Relaxed crystal structures

VCrH2 (C2/m), relaxed in r2SCAN:
{"group": "C2/m", "cell": {"a": 4.745, "b": 2.941, "c": 4.819, "beta": 103.77}, "sites": [["V", "2a", 0, 0, 0], ["Cr", "2d", 0, 0.5, 0.5], ["H", "4i", 0.2828, 0, 0.7924]]}

CoPtH2 (R-3m), relaxed in r2SCAN:
{"group": "R-3m", "cell": {"a": 2.79, "c": 15.03}, "sites": [["Pt", "3a", 0, 0, 0], ["Co", "3b", 0, 0, 0.5], ["H", "6c", 0, 0, 0.1133]]}
